Relaxed surfaces of NiIrCl6 (C2)

Miller indices refer to the conventional cell with roughly a = 6.0 Å, b = 10.3 Å, c = 5.9 Å, beta = 109.6°. A slab's termination, or an adsorbate's site, needn't be the most stable one. Unless it was free, the lattice is the bulk crystal's, which may come from another functional.

A (001) slab (12 Cl, 2 Ir and 2 Ni atoms, net moment 2 μB), relaxed in r2SCAN+rVV10:
16
Lattice="5.9668 0 0 -2.9817 5.1684 0 0 0 22.5599" pbc="T T F"
Cl 2.512 0.758 7.156
Cl -0.6 2.615 7.152
Cl 2.565 4.385 7.154
Ni 4.477 0.862 8.467
Ir -1.491 4.307 8.477
Cl 0.472 0.757 9.796
Cl 3.58 2.613 9.783
Cl 0.425 4.375 9.785
Cl 4.383 0.897 12.775
Cl 1.573 2.664 12.764
Cl -1.462 4.214 12.777
Ir 3.485 2.591 14.083
Ni 0.503 4.312 14.092
Cl 2.592 0.897 15.404
Cl -0.571 2.665 15.408
Cl 2.462 4.207 15.406
